Computed properties of Fr2MoOI5 (I4mm)

This crystal was modelled from Fr2MoOCl5 (I4mm; itself a constructed crystal) by replacing Cl by I.

The geometry is from HSE06 (our DFT code, 480 eV cutoff) under symmetry constraints. Single-point runs followed with PBEsol+SOC (VASP). Values from r2SCAN (our DFT code) follow a separate relaxation.

Computing times, on virtual CPUs of a shared AMD EPYC server
Method | k-points | One run
HSE06 (our DFT code) | 3×3×3 | 1.8 min on 6 CPUs
r2SCAN (our DFT code) | 5×5×5 | 2.1 min on 2 CPUs
PBEsol+SOC (VASP) | 5×5×5 | not given
TPSS (VASP) | 5×5×5 | not given
HLE17 (VASP) | 5×5×5 | not given
HISS (our DFT code) | 2×2×2 | 2 min on 2 CPUs
One run is the wall time to compute the 9-atom cell from scratch, at fixed geometry with those k-points, plus any analysis of its bands, orbitals and charges, which differs between methods. Semilocal runs correct the energies, forces and stresses of HSE06 (our DFT code) and HISS (our DFT code) for a coarse k-mesh, and a single run's time leaves them out.

The formation energy's elemental references include the I2 molecule. Bulk Fr2MoOI5 was computed with parallel spins. At its relaxed geometry under PBEsol, one antiparallel start ends about 15 meV per magnetic atom lower, so the moment, gap and stability given are not the ground state's.

The crystal is tetragonal (I4mm). Its primitive cell in extended XYZ format, in Å:
9
Lattice="-4.1778 4.1778 5.8787 4.1778 -4.1778 5.8787 4.1778 4.1778 -5.8787" pbc="T T T"
O 0 0 1.001
I 0 0 5.692
I 1.955 1.955 2.893
I -1.955 1.955 2.893
I 2.223 2.223 -2.986
I 1.955 -1.955 2.893
Mo 0 0 2.652
Fr 4.178 0 5.832
Fr 0 4.178 5.832

Band gap (eV): HSE06 gives 1.68, r2SCAN gives 1.01, PBEsol+SOC gives 0.29
Formation energy (eV/atom): HSE06 gives −1.224, r2SCAN gives −1.350
Spin moment per atom (μB): HSE06 gives 0.11, r2SCAN gives 0.11, PBEsol+SOC gives 0.11
Volume per atom (Å³): HSE06 gives 45.60, r2SCAN gives 44.34
Harmonic-mean electron mass (m_e): r2SCAN gives 1.245

The hybrid HISS in our DFT code disagrees on the band gap, giving 2.14 eV. PBEsol in our DFT code disagrees on the volume per atom, giving 40.91 Å³.

At 0 K, HSE06 finds no imaginary vibration at the zone centre, though PBEsol in our DFT code finds a vibration that is very soft or unstable.